Relaxed structures from a DFT study of randomly placed Si atoms on Ni sites in NiSi (Pnma); 3.1 per 100 lattice sites, or 6% of the Ni sites

They can include metastable forms, forms that only their symmetry keeps from distorting, and reference structures, such as a clean host or a free molecule. Many lattices were held, and may come from another functional. Learned potentials proposed many of the starting structures, and made any amorphous part.

A periodic cell (90 Ni and 102 Si atoms), relaxed in PBEsol with the lattice free:
192
Lattice="-0.0107 6.8681 -11.1092 -10.1057 -6.8473 -5.5524 -10.089 6.8412 5.5291" pbc="T T T"
Ni -10.221 -0.86 -14.989
Si -11.726 0.882 -14.357
Si -8.443 2.676 -13.486
Si -13.537 2.577 -13.388
Ni -15.085 4.321 -12.868
Ni -10.051 4.3 -12.866
Ni -10.012 0.869 -12.824
Si -5 4.405 -12.813
Si -7.53 0.789 -12.29
Ni -7.467 4.362 -12.262
Ni -12.569 0.888 -12.154
Ni -12.562 4.29 -12.172
Si -16.038 6.008 -11.656
Si -11.012 -0.855 -11.627
Si -10.978 2.587 -11.621
Si -11.037 6.027 -11.637
Si -5.96 2.61 -11.533
Si -5.947 6.133 -11.495
Si -9.217 4.417 -10.719
Si -9.241 0.755 -10.596
Si -14.235 0.87 -10.624
Si -14.21 4.291 -10.621
Si -9.28 -2.595 -10.544
Si -4.131 4.309 -10.411
Ni -17.752 5.972 -10.194
Ni -7.619 -0.942 -10.058
Ni -12.662 -0.84 -10.067
Ni -12.646 2.577 -10.075
Ni -12.679 6.002 -10.063
Ni -7.66 6.039 -10.066
Ni -2.599 6.037 -10.052
Si -7.665 2.595 -9.887
Ni -10.156 -4.311 -9.37
Ni -10.16 -0.88 -9.356
Ni -15.196 2.556 -9.373
Ni -10.023 2.614 -9.443
Ni -15.198 5.98 -9.403
Ni -10.182 6.044 -9.401
Ni -5.168 2.56 -9.34
Ni -5.102 6.07 -9.312
Si -16.726 7.701 -9.089
Si -16.745 4.269 -9.019
Si -6.654 7.781 -8.967
Si -11.732 -2.576 -8.833
Si -11.698 0.882 -8.85
Si -11.713 4.281 -8.848
Si -1.666 4.303 -8.811
Si -11.741 7.713 -8.825
Si -6.72 0.728 -8.729
Si -6.676 4.421 -8.73
Si -18.596 5.947 -8.075
Si -13.509 2.571 -7.858
Si -8.514 5.966 -7.898
Si -13.537 9.321 -7.9
Si -8.498 9.532 -7.945
Si -13.49 -0.851 -7.85
Si -8.487 -0.91 -7.821
Si -3.439 2.575 -7.836
Si -13.561 5.974 -7.841
Si -3.425 6.045 -7.8
Si -8.542 2.576 -7.62
Ni -10.063 -2.594 -7.292
Ni -15.068 0.829 -7.304
Ni -10.041 0.831 -7.303
Ni -5.002 0.831 -7.291
Ni -15.201 4.224 -7.273
Ni -10.058 4.31 -7.296
Ni -4.982 4.307 -7.276
Ni -15.228 7.686 -7.26
Ni -10.047 7.744 -7.27
Ni -10.098 11.15 -7.334
Ni -5.11 7.741 -7.238
Ni -12.733 11.148 -6.682
Ni -12.579 -2.575 -6.616
Ni -7.529 -2.588 -6.592
Ni -7.54 0.81 -6.561
Ni -12.545 0.865 -6.622
Si -17.611 4.275 -6.648
Ni -12.573 4.275 -6.627
Ni -2.489 4.291 -6.609
Ni -12.628 7.694 -6.611
Si -7.533 7.757 -6.615
Ni -7.522 11.149 -6.631
Ni -7.528 4.323 -6.546
Si -11.023 -0.886 -6.073
Si -5.945 -0.873 -6.055
Si -10.986 2.571 -6.07
Si -5.91 2.57 -6.143
Si -11.045 6.027 -6.081
Si -11.066 9.455 -6.103
Si -11.064 12.846 -6.112
Si -11.009 -4.281 -6.049
Si -15.984 2.438 -5.995
Si -5.888 5.938 -5.977
Si -5.862 9.544 -6.012
Si -15.899 5.95 -5.943
Si -9.237 11.123 -5.155
Si -9.227 -6 -5.084
Si -14.226 -2.562 -5.06
Si -9.214 -2.574 -5.079
Si -14.195 0.833 -5.059
Si -9.27 0.761 -5.1
Si -4.154 0.885 -5.074
Si -14.217 4.232 -5.062
Si -9.275 4.405 -5.109
Si -4.122 4.282 -5.034
Si -14.262 7.705 -5.024
Si -9.323 7.727 -5.009
Ni -7.633 -4.273 -4.573
Ni -7.634 9.368 -4.595
Ni -12.669 -4.284 -4.5
Ni -12.658 -0.864 -4.511
Ni -7.635 -0.841 -4.537
Ni -17.717 2.545 -4.523
Ni -12.645 2.56 -4.526
Si -7.62 2.602 -4.454
Ni -2.57 2.573 -4.522
Ni -12.689 5.988 -4.518
Ni -7.635 6.032 -4.513
Ni -12.699 9.418 -4.532
Ni -10.028 2.581 -3.884
Ni -5.143 2.584 -3.866
Ni -10.189 9.474 -3.859
Ni -10.149 -4.291 -3.828
Ni -15.178 -0.857 -3.829
Ni -10.163 -0.886 -3.83
Ni -5.079 -0.829 -3.849
Ni -15.188 2.542 -3.822
Ni -15.197 5.945 -3.797
Ni -10.175 6.015 -3.814
Ni -5.077 6.016 -3.812
Si -6.683 -2.545 -3.409
Si -11.728 -2.583 -3.276
Si -16.771 0.837 -3.268
Si -11.699 0.865 -3.295
Si -1.615 0.876 -3.289
Si -11.714 4.269 -3.299
Si -11.747 7.716 -3.288
Si -6.657 7.704 -3.259
Si -6.663 0.78 -3.195
Si -16.769 4.222 -3.248
Si -6.672 4.395 -3.174
Si -8.483 9.331 -2.395
Si -13.497 -0.856 -2.296
Si -8.482 -0.836 -2.315
Si -3.37 -0.718 -2.347
Si -18.577 2.542 -2.293
Si -13.501 2.557 -2.31
Si -3.436 2.586 -2.32
Si -13.503 5.976 -2.293
Si -8.489 6.007 -2.286
Si -8.522 2.594 -2.114
Ni -15.08 0.843 -1.76
Ni -10.043 0.856 -1.758
Ni -10.058 4.301 -1.757
Ni -10.067 7.705 -1.755
Ni -4.986 0.909 -1.713
Ni -15.078 4.255 -1.748
Ni -4.974 4.296 -1.722
Ni -10.025 11.116 -1.74
Ni -17.624 0.846 -1.065
Ni -12.559 0.862 -1.073
Ni -12.56 4.272 -1.071
Ni -12.58 7.709 -1.079
Ni -7.516 7.696 -1.062
Ni -7.526 0.864 -1.023
Ni -2.479 0.905 -1.047
Ni -7.519 4.326 -1.01
Si -16.029 2.544 -0.546
Si -11.01 2.575 -0.52
Si -5.938 2.603 -0.486
Si -11.009 6.001 -0.515
Si -5.931 6.005 -0.479
Si -11 9.412 -0.529
Si -14.24 4.276 0.448
Si -14.234 0.831 0.455
Si -9.222 0.877 0.473
Si -4.127 0.899 0.514
Si -9.218 4.304 0.482
Si -9.193 7.688 0.463
Ni -12.689 2.559 1.026
Ni -7.639 2.618 0.997
Ni -12.679 5.993 1.008
Ni -7.618 6.005 1.036
Ni -15.195 2.558 1.679
Ni -10.183 2.572 1.7
Ni -5.092 2.608 1.744
Ni -10.162 5.994 1.713
Si -11.759 4.277 2.252
Si -6.66 4.31 2.268
Si -8.481 5.99 3.251
Ni -10.052 7.688 3.798

A periodic cell (90 Ni and 102 Si atoms), relaxed in PBEsol with the lattice free:
192
Lattice="-0.013 0.0122 -11.1798 -10.0574 -10.2759 -0.0011 -10.0471 10.2653 -0.0226" pbc="T T T"
Si -4.067 4.08 -10.777
Si -14.222 -2.631 -10.721
Si -9.273 -2.489 -10.71
Si -4.123 -2.53 -10.73
Si -4.093 0.796 -10.728
Si -9.225 0.879 -10.716
Si -14.283 1.069 -10.66
Si -9.149 4.248 -10.713
Si -14.191 4.407 -10.71
Si -9.089 7.626 -10.685
Si -19.123 0.815 -10.554
Si -9.172 -5.928 -10.474
Ni -12.611 6.041 -10.151
Ni -7.623 -7.6 -10.103
Ni -7.677 -4.156 -10.128
Ni -17.57 -0.967 -10.087
Ni -2.509 -0.887 -10.145
Ni -7.651 -0.825 -10.137
Ni -7.597 2.523 -10.135
Ni -2.523 2.463 -10.107
Ni -12.668 2.669 -10.124
Ni -7.54 5.88 -10.136
Si -12.693 -0.789 -10.032
Si -12.647 -4.317 -9.883
Ni -14.975 -4.423 -9.456
Ni -10.23 -4.184 -9.455
Ni -5.116 -4.179 -9.455
Ni -5.079 -0.855 -9.456
Ni -15.038 -0.821 -9.497
Ni -10.233 -0.795 -9.49
Ni -5.047 2.472 -9.451
Ni -10.127 2.581 -9.459
Ni -10.086 5.949 -9.464
Ni -10.026 9.339 -9.457
Ni -10.091 -7.737 -9.397
Ni -15.195 2.741 -9.429
Si -16.692 0.893 -8.991
Si -6.714 -5.842 -8.872
Si -16.631 -2.696 -8.927
Si -6.689 -2.498 -8.868
Si -6.658 0.831 -8.877
Si -1.572 0.776 -8.868
Si -6.588 4.195 -8.89
Si -11.676 4.324 -8.889
Si -11.63 7.687 -8.897
Si -11.678 -6.156 -8.779
Si -11.735 1.025 -8.794
Si -11.759 -2.496 -8.663
Si -8.432 -7.618 -7.88
Si -8.532 -4.179 -7.904
Si -18.396 -0.931 -7.902
Si -3.398 -0.884 -7.929
Si -8.514 -0.807 -7.939
Si -8.455 2.541 -7.923
Si -3.397 2.461 -7.88
Si -13.519 2.689 -7.902
Si -8.404 5.894 -7.946
Si -13.477 6.054 -7.942
Si -13.586 -0.821 -7.651
Si -13.506 -4.371 -7.58
Ni -9.933 -9.494 -7.384
Ni -15.022 -2.664 -7.354
Ni -15.06 0.975 -7.4
Ni -15.068 4.422 -7.372
Ni -9.946 7.647 -7.384
Ni -10.011 -5.967 -7.309
Ni -10.049 -2.46 -7.283
Ni -5.007 -2.519 -7.341
Ni -4.981 0.8 -7.34
Ni -10.053 0.895 -7.315
Ni -4.946 4.147 -7.32
Ni -10.007 4.256 -7.347
Ni -17.508 0.935 -6.796
Ni -7.541 -5.858 -6.657
Ni -7.557 -2.492 -6.654
Ni -7.527 0.848 -6.656
Ni -2.418 0.773 -6.658
Ni -7.472 4.197 -6.668
Ni -12.535 4.351 -6.673
Ni -7.449 7.562 -6.692
Ni -12.489 7.706 -6.68
Ni -12.481 -6.126 -6.592
Ni -12.579 0.965 -6.632
Ni -12.539 -2.534 -6.532
Si -16.089 -0.864 -6.427
Si -10.908 -7.79 -6.163
Si -16.02 2.7 -6.189
Si -10.972 -4.255 -6.111
Si -5.972 -4.179 -6.073
Si -5.957 -0.849 -6.066
Si -5.917 2.485 -6.066
Si -10.992 2.616 -6.069
Si -5.914 5.867 -6.102
Si -10.953 5.967 -6.121
Si -10.876 9.361 -6.143
Si -11.034 -0.76 -6.03
Si -19.161 0.891 -5.243
Si -14.284 1.054 -5.183
Si -14.2 4.396 -5.157
Si -9.172 7.501 -5.212
Si -9.197 -5.927 -5.1
Si -14.235 -2.757 -5.139
Si -9.213 -2.474 -5.09
Si -4.113 -2.529 -5.125
Si -4.095 0.781 -5.126
Si -9.191 0.888 -5.098
Si -9.138 4.232 -5.129
Si -4.09 4.15 -5.082
Ni -7.607 -7.601 -4.611
Ni -2.495 2.42 -4.566
Ni -12.602 6.037 -4.56
Ni -12.617 -4.329 -4.544
Ni -7.647 -4.195 -4.545
Si -17.62 -1.002 -4.511
Ni -2.478 -0.885 -4.546
Ni -12.754 -0.761 -4.497
Ni -7.627 -0.817 -4.534
Ni -7.586 2.527 -4.537
Ni -12.672 2.649 -4.547
Ni -7.554 5.881 -4.534
Si -15.131 -0.896 -4.081
Ni -10.072 -7.756 -3.967
Ni -9.892 9.352 -3.977
Ni -15.087 -4.437 -3.85
Ni -10.155 -4.201 -3.901
Ni -5.101 -4.192 -3.86
Ni -5.068 -0.864 -3.852
Ni -5.041 2.467 -3.857
Ni -10.136 2.593 -3.86
Ni -15.171 2.743 -3.911
Ni -10.078 5.918 -3.865
Ni -10.189 -0.778 -3.845
Si -11.635 -6.073 -3.462
Si -16.564 0.992 -3.455
Si -11.745 -2.515 -3.387
Si -6.69 -5.879 -3.307
Si -6.667 -2.5 -3.289
Si -6.645 0.836 -3.27
Si -1.462 0.768 -3.274
Si -11.761 0.938 -3.293
Si -6.607 4.186 -3.277
Si -11.693 4.311 -3.299
Si -11.575 7.701 -3.315
Si -16.622 -2.796 -3.193
Si -8.413 -7.671 -2.462
Si -8.476 -4.109 -2.373
Si -3.337 2.437 -2.36
Si -13.448 6.056 -2.351
Si -13.397 -4.38 -2.308
Si -3.366 -0.883 -2.347
Si -8.509 -0.806 -2.324
Si -8.453 2.548 -2.327
Si -13.552 2.662 -2.329
Si -8.409 5.897 -2.305
Si -18.453 -1.015 -2.186
Si -13.639 -0.75 -2.224
Ni -10.092 -2.503 -1.778
Ni -4.993 -2.54 -1.751
Ni -4.952 0.801 -1.755
Ni -10.072 0.928 -1.762
Ni -4.913 4.156 -1.756
Ni -10.012 4.261 -1.751
Ni -15.068 4.439 -1.776
Ni -9.844 -9.47 -1.671
Ni -14.971 -2.753 -1.661
Ni -9.935 7.612 -1.747
Si -10.041 -5.98 -1.636
Ni -15.174 1.008 -1.571
Ni -12.417 -6.145 -1.195
Ni -12.572 -2.504 -1.208
Ni -7.674 -5.891 -1.122
Ni -7.567 -2.486 -1.054
Ni -7.527 0.839 -1.061
Ni -2.388 0.772 -1.076
Si -17.471 0.926 -1.118
Ni -12.612 0.971 -1.079
Ni -7.459 4.195 -1.062
Ni -12.535 4.341 -1.089
Ni -12.463 7.718 -1.093
Ni -17.45 -2.697 -1.018
Si -11.036 -0.788 -0.613
Si -11.105 -4.156 -0.511
Si -6.003 -4.192 -0.486
Si -15.916 -0.956 -0.514
Si -5.945 -0.855 -0.486
Si -5.917 2.479 -0.501
Si -11.006 2.608 -0.492
Si -5.855 5.822 -0.464
Si -10.928 5.969 -0.495
Si -10.841 9.36 -0.51
Si -10.877 -7.861 -0.406
Si -15.988 2.853 -0.445

A periodic cell (90 Ni and 102 Si atoms), relaxed in PBEsol with the lattice free:
192
Lattice="5.0555 -0.0038 -11.0986 10.1257 6.8517 5.5583 5.0582 -13.6937 -0.0033" pbc="T T T"
Si 5.945 -2.599 -10.61
Ni 7.543 -7.671 -10.05
Ni 7.522 -4.301 -10.064
Ni 7.53 -0.894 -10.068
Ni 10.058 -11.175 -9.39
Ni 10.063 -4.275 -9.366
Ni 4.944 -0.894 -9.417
Ni 10.086 -7.664 -9.341
Si 13.544 -9.454 -8.895
Si 8.445 -9.408 -8.904
Si 8.517 0.836 -8.889
Si 8.503 -5.976 -8.803
Si 8.467 -2.606 -8.825
Si 11.804 -11.267 -7.958
Si 11.84 -7.587 -7.88
Si 11.761 -4.25 -7.856
Si 6.668 -0.889 -7.897
Si 6.694 -7.696 -7.821
Si 6.683 -4.299 -7.848
Si 11.723 -0.881 -7.835
Si 11.702 2.55 -7.698
Si 10.202 -9.405 -7.277
Ni 15.198 -9.437 -7.322
Ni 10.197 -5.959 -7.281
Ni 15.229 -5.958 -7.283
Ni 5.109 -2.58 -7.292
Ni 10.159 -2.596 -7.293
Ni 5.125 0.798 -7.273
Ni 10.151 0.854 -7.307
Ni 12.586 -9.48 -6.744
Ni 7.702 -9.396 -6.621
Ni 7.649 -5.991 -6.595
Ni 12.722 -5.925 -6.581
Ni 7.615 -2.566 -6.603
Ni 12.695 -2.553 -6.587
Ni 7.629 0.8 -6.626
Ni 12.68 0.816 -6.566
Ni 12.67 4.304 -6.57
Si 14.263 -7.719 -6.152
Si 9.264 -0.871 -6.132
Si 9.145 2.543 -6.079
Si 9.207 -11.192 -5.986
Si 9.261 -7.608 -5.965
Si 9.181 -4.256 -6.048
Si 14.263 -4.222 -6.04
Si 4.153 -0.888 -6.031
Si 14.279 -0.856 -6.025
Si 14.243 2.548 -6.015
Si 5.987 -9.389 -5.085
Si 5.961 -5.997 -5.081
Si 16.003 -5.881 -5.099
Si 10.984 -5.829 -5.109
Si 5.887 -2.7 -5.12
Si 11.016 -2.545 -5.062
Si 16.113 -2.533 -5.08
Si 10.999 0.825 -5.054
Si 5.923 0.918 -5.091
Si 10.918 4.17 -5.118
Si 11.068 -9.474 -4.953
Si 16.073 0.858 -5.047
Ni 7.534 -11.099 -4.489
Ni 7.56 -7.693 -4.503
Si 17.636 -7.721 -4.478
Ni 7.532 -4.303 -4.501
Ni 17.644 -4.276 -4.492
Ni 12.607 -4.213 -4.478
Ni 2.477 -0.886 -4.51
Si 7.525 -0.914 -4.472
Ni 12.601 -0.865 -4.496
Ni 7.525 2.546 -4.492
Ni 12.56 2.529 -4.502
Si 12.637 -7.569 -4.4
Ni 15.204 -7.706 -3.907
Ni 5.114 -0.892 -3.862
Ni 10.014 -0.861 -3.85
Ni 10.036 -11.144 -3.775
Ni 5.031 -7.697 -3.815
Ni 10.22 -7.646 -3.829
Ni 5 -4.318 -3.817
Ni 10.077 -4.222 -3.798
Ni 15.157 -4.209 -3.8
Ni 15.151 -0.852 -3.808
Ni 10.045 2.529 -3.821
Ni 15.121 2.556 -3.811
Si 8.5 -9.381 -3.272
Si 8.553 -5.969 -3.277
Si 3.44 -2.588 -3.283
Si 3.453 0.796 -3.304
Si 13.55 0.841 -3.26
Si 13.535 -9.475 -3.207
Si 18.607 -5.925 -3.18
Si 8.481 -2.663 -3.161
Si 13.569 -2.535 -3.233
Si 8.462 0.901 -3.175
Si 13.525 4.167 -3.181
Si 13.583 -5.828 -3.137
Si 6.764 -11.231 -2.321
Si 6.766 -7.574 -2.332
Si 6.685 -4.284 -2.286
Si 11.756 -4.228 -2.252
Si 1.625 -0.894 -2.298
Si 11.751 -0.865 -2.307
Si 11.721 2.539 -2.274
Si 6.671 2.559 -2.267
Si 16.823 -4.247 -2.247
Si 11.735 -7.655 -2.065
Si 16.764 -7.71 -2.127
Si 6.652 -0.883 -2.119
Ni 10.178 -9.402 -1.754
Si 5.122 -9.402 -1.709
Ni 5.125 -5.961 -1.739
Ni 15.269 -5.969 -1.697
Ni 10.195 -5.939 -1.711
Ni 5.107 -2.602 -1.749
Ni 10.187 -2.534 -1.703
Ni 15.249 -2.542 -1.704
Ni 5.109 0.833 -1.747
Ni 10.17 0.795 -1.721
Ni 15.234 0.858 -1.739
Ni 10.167 4.295 -1.726
Ni 7.549 -9.403 -1.102
Ni 2.56 -2.593 -1.059
Ni 2.595 0.795 -1.052
Ni 12.706 -9.438 -1.007
Ni 17.767 -5.98 -1.003
Ni 7.672 -5.942 -1.03
Ni 12.73 -5.923 -0.973
Ni 7.651 -2.598 -1
Ni 12.716 -2.537 -1.02
Ni 12.679 0.838 -1.042
Ni 7.637 0.868 -0.986
Ni 12.691 4.24 -1.005
Si 9.306 2.55 -0.566
Si 9.216 -11.123 -0.54
Si 9.194 -7.675 -0.529
Si 14.282 -7.689 -0.474
Si 4.145 -4.281 -0.487
Si 9.249 -4.252 -0.46
Si 14.309 -4.243 -0.462
Si 4.137 -0.914 -0.519
Si 14.288 -0.832 -0.483
Si 14.249 2.529 -0.502
Si 4.175 -7.584 -0.422
Si 9.214 -0.868 -0.444
Si 10.946 -9.306 0.44
Si 5.87 0.73 0.44
Si 5.954 -12.895 0.463
Si 11.018 -5.961 0.517
Si 16.09 -5.988 0.529
Si 5.977 -5.945 0.48
Si 5.949 -2.591 0.487
Si 11.046 -2.547 0.509
Si 11.021 0.85 0.516
Si 11.017 4.267 0.525
Si 6 -9.404 0.621
Ni 7.526 -11.152 0.957
Ni 7.54 -7.68 1.023
Ni 12.585 -7.681 1.043
Ni 7.552 -4.255 1.046
Ni 7.516 -0.883 1.047
Ni 12.614 -4.276 1.056
Ni 12.61 -0.817 1.051
Si 7.524 2.539 1.052
Ni 12.597 2.55 1.059
Ni 5.104 2.558 1.647
Ni 10.036 -7.669 1.73
Ni 15.129 -7.708 1.735
Ni 10.092 -4.24 1.749
Ni 15.159 -4.248 1.745
Ni 4.985 -0.911 1.733
Ni 10.019 2.556 1.705
Ni 10.084 -0.856 1.752
Si 13.507 -2.544 2.194
Si 13.559 -5.979 2.278
Si 8.515 -5.936 2.259
Si 8.503 -2.555 2.297
Si 13.559 0.858 2.305
Si 8.477 4.354 2.345
Si 8.484 0.751 2.366
Si 11.719 -7.685 3.245
Si 11.743 2.554 3.244
Si 11.775 -4.243 3.275
Si 11.763 -0.836 3.281
Ni 15.248 -6.001 3.791
Ni 10.189 -2.538 3.825
Ni 10.172 0.868 3.838
Ni 10.166 4.215 3.82
Ni 12.674 -5.995 4.496
Ni 12.769 -2.539 4.474
Ni 12.692 0.872 4.513
Si 9.277 5.977 4.961
Si 14.263 -4.382 5.109
